Relaxed structures: Fm-3m CsF(110) on P63/m Ba4Ta2O9(10-10)

4 cells of CsF(110) on 1 of Ba4Ta2O9(10-10), with [001] along [1-210]; the film is strained by +2.0% and −2.5% in the plane and +1.0% along its normal. The learned potential PET-MAD placed the film on the substrate, for up to three pairs of terminations. DFT then relaxed up to 6 Å on each side of the interface, with the rest of the substrate held and the rest of the film rigid, and the same atoms of each slab alone.

The interface (32 Ba, 36 Cs, 36 F, 72 O and 16 Ta atoms), relaxed in r2SCAN+rVV10:
192
Lattice="6.0694 0 0 0 16.4172 0 0 0 56" pbc="T T F"
O 5.56 9.933 7.137
Ba 3.077 10.426 7.141
Ba 3.089 14.191 7.14
O 5.569 14.692 7.143
O 1.23 12.307 7.765
O 4.557 12.311 8.207
Ta 0.007 10.805 8.685
Ta 0.015 13.809 8.687
O 1.645 9.925 9.143
O 1.654 14.685 9.148
O 4.831 10.023 9.897
O 4.841 14.597 9.9
O 0.296 12.307 10.258
Ba 3.052 8.214 10.546
Ba 3.039 12.316 10.526
Ba 3.061 16.407 10.538
Ba 3.114 4.103 10.888
O 5.847 4.1 10.875
O 1.495 1.842 11.247
O 1.492 6.356 11.245
O 4.533 1.688 11.745
O 4.531 6.513 11.745
Ta 0.064 2.595 12.209
Ta 0.062 5.605 12.211
Ba 6.059 10.38 12.221
Ba 6.061 14.256 12.223
O 2.642 9.966 12.352
O 2.644 14.663 12.352
O 1.482 4.101 12.897
O 4.198 12.313 12.995
O 4.834 4.1 13.246
O 1.576 12.313 13.499
O 0.415 1.774 13.896
O 0.415 6.435 13.896
Ba 3.035 2.171 14.006
Ba 3.035 6.038 14.006
Ta 3.035 10.827 14.006
Ta 3.035 13.799 14.006
O 4.665 9.983 14.467
O 4.665 14.643 14.467
O 1.82 9.983 15.187
O 1.82 14.643 15.187
O 3.325 12.313 15.524
Ba 0 0 15.758
Ba 0 4.104 15.758
Ba 0 8.209 15.758
Ba 0 12.313 15.758
O 2.745 4.104 15.993
O 4.249 1.774 16.329
O 4.249 6.435 16.329
O 1.405 1.774 17.049
O 1.405 6.435 17.049
Ta 3.035 2.618 17.51
Ta 3.035 5.59 17.51
Ba 3.035 10.379 17.51
Ba 3.035 14.246 17.51
O 5.654 9.983 17.62
O 5.654 14.643 17.62
O 4.494 4.104 18.018
O 1.169 12.313 18.253
O 1.866 4.104 18.52
O 4.61 12.313 18.755
O 3.45 1.774 19.153
O 3.45 6.435 19.153
Ba 0 2.171 19.262
Ba 0 6.038 19.262
Ta 0 10.827 19.262
Ta 0 13.799 19.262
O 1.63 9.983 19.724
O 1.63 14.643 19.724
O 4.855 9.983 20.443
O 4.855 14.643 20.443
O 0.29 12.313 20.78
Ba 3.035 0 21.014
Ba 3.035 4.104 21.014
Ba 3.035 8.209 21.014
Ba 3.035 12.313 21.014
O 5.779 4.104 21.249
O 1.214 1.774 21.586
O 1.214 6.435 21.586
O 4.439 1.774 22.305
O 4.439 6.435 22.305
Ta 0 2.618 22.767
Ta 0 5.59 22.767
Ba 0 10.379 22.767
Ba 0 14.246 22.767
O 2.619 9.983 22.877
O 2.619 14.643 22.877
O 1.448 4.104 23.296
O 4.26 12.312 23.532
O 4.897 4.104 23.78
O 1.558 12.313 23.877
O 0.397 1.752 24.416
O 0.396 6.456 24.417
Ba 3.044 2.165 24.526
Ba 3.045 6.045 24.527
Ta 2.974 10.808 24.563
Ta 2.975 13.816 24.562
O 4.575 9.903 25.029
O 4.578 14.717 25.029
O 1.552 10.073 25.553
O 1.555 14.551 25.555
O 3.275 12.311 25.908
Ba 5.987 12.314 25.877
Ba 6.063 0.011 26.228
Ba 6.062 8.197 26.23
Ba 6.066 4.105 26.26
O 2.755 4.104 26.491
O 4.285 1.806 26.88
O 4.286 6.4 26.882
O 1.402 1.746 27.563
O 1.402 6.461 27.566
Ta 3.021 2.614 28.038
Ta 3.021 5.592 28.039
O 4.484 4.103 28.558
O 1.823 4.103 28.957
O 3.422 1.774 29.678
Ba 6.044 2.202 29.702
Ba 6.044 6.004 29.705
O 3.424 6.431 29.68
F 0.088 0.381 31.618
F 0.021 4.101 31.621
Cs 3.071 4.094 31.632
F 0.086 7.812 31.633
Cs 3.125 12.302 31.713
Cs 3.072 16.379 31.737
Cs 3.073 8.215 31.762
F 0.087 12.305 31.932
Cs 0.079 10.188 33.779
F 3.121 10.347 33.801
F 3.12 14.261 33.798
Cs 0.079 14.417 33.781
F 3.073 1.972 33.877
Cs 0.044 2.082 33.919
Cs 0.047 6.099 33.929
F 3.077 6.205 33.89
F 0.071 12.303 35.935
F 0.053 4.089 36.045
Cs 3.09 4.086 35.982
F 0.07 8.191 36.001
Cs 3.108 8.228 36.001
Cs 3.106 12.3 35.988
F 0.07 16.415 36
Cs 3.108 16.372 35.995
Cs 0.071 2.038 38.129
F 3.106 2.038 38.129
Cs 0.071 6.143 38.129
F 3.106 6.143 38.129
Cs 0.071 10.247 38.129
F 3.106 10.247 38.129
Cs 0.071 14.351 38.129
F 3.106 14.351 38.129
F 0.071 4.091 40.253
Cs 3.106 4.091 40.253
F 0.071 8.195 40.253
Cs 3.106 8.195 40.253
F 0.071 12.299 40.253
Cs 3.106 12.299 40.253
F 0.071 16.404 40.253
Cs 3.106 16.404 40.253
Cs 0.071 2.038 42.377
F 3.106 2.038 42.377
Cs 0.071 6.143 42.377
F 3.106 6.143 42.377
Cs 0.071 10.247 42.377
F 3.106 10.247 42.377
Cs 0.071 14.351 42.377
F 3.106 14.351 42.377
F 0.059 4.095 44.47
Cs 3.095 4.087 44.536
F 0.059 8.2 44.47
Cs 3.095 8.192 44.536
F 0.059 12.304 44.47
Cs 3.095 12.296 44.536
F 0.059 16.408 44.47
Cs 3.095 16.4 44.536
Cs 0.077 2.043 46.655
Cs 0.077 6.147 46.655
Cs 0.077 10.252 46.655
Cs 0.077 14.356 46.655
F 3.1 2.036 46.804
F 3.1 6.14 46.804
F 3.1 10.245 46.804
F 3.1 14.349 46.804
F 0.065 4.1 48.611
F 0.065 8.204 48.611
F 0.065 12.308 48.611
F 0.065 16.413 48.611
Cs 3.106 4.086 48.791
Cs 3.106 8.19 48.791
Cs 3.106 12.294 48.791
Cs 3.106 16.398 48.791

The strained slab of Fm-3m CsF(110) alone (36 Cs and 36 F atoms), relaxed in r2SCAN+rVV10:
72
Lattice="6.0694 0 0 0 16.4172 0 0 0 30.24" pbc="T T F"
Cs 3.1 4.086 6.637
Cs 3.116 8.193 6.635
Cs 3.116 12.295 6.638
Cs 3.125 16.399 6.638
F 0.066 4.088 6.777
F 0.075 8.194 6.772
F 0.048 12.296 6.774
F 0.081 16.4 6.776
F 3.11 2.035 8.611
F 3.109 6.14 8.607
F 3.113 10.242 8.611
F 3.119 14.348 8.611
Cs 0.077 2.035 8.729
Cs 0.076 6.141 8.725
Cs 0.081 10.244 8.727
Cs 0.087 14.347 8.728
F 0.083 4.089 10.914
Cs 3.119 4.088 10.864
F 0.072 8.192 10.915
Cs 3.111 8.19 10.865
F 0.088 12.296 10.915
Cs 3.124 12.295 10.866
F 0.07 16.401 10.916
Cs 3.11 16.4 10.865
Cs 0.085 2.035 13.007
F 3.119 2.035 13.007
Cs 0.085 6.14 13.007
F 3.119 6.14 13.007
Cs 0.085 10.244 13.007
F 3.119 10.244 13.007
Cs 0.085 14.348 13.007
F 3.119 14.348 13.007
F 0.085 4.088 15.131
Cs 3.119 4.088 15.131
F 0.085 8.192 15.131
Cs 3.119 8.192 15.131
F 0.085 12.296 15.131
Cs 3.119 12.296 15.131
F 0.085 16.401 15.131
Cs 3.119 16.401 15.131
Cs 0.085 2.035 17.255
F 3.119 2.035 17.255
Cs 0.085 6.14 17.255
F 3.119 6.14 17.255
Cs 0.085 10.244 17.255
F 3.119 10.244 17.255
Cs 0.085 14.348 17.255
F 3.119 14.348 17.255
F 0.072 4.092 19.348
F 0.072 8.197 19.348
F 0.072 12.301 19.348
F 0.072 16.405 19.348
Cs 3.108 4.084 19.414
Cs 3.108 8.189 19.414
Cs 3.108 12.293 19.414
Cs 3.108 16.397 19.414
Cs 0.091 2.04 21.533
Cs 0.091 6.144 21.533
Cs 0.091 10.248 21.533
Cs 0.091 14.353 21.533
F 3.114 2.033 21.682
F 3.114 6.137 21.682
F 3.114 10.242 21.682
F 3.114 14.346 21.682
F 0.078 4.097 23.489
F 0.078 8.201 23.489
F 0.078 12.305 23.489
F 0.078 16.41 23.489
Cs 3.12 4.083 23.669
Cs 3.12 8.187 23.669
Cs 3.12 12.291 23.669
Cs 3.12 16.395 23.669
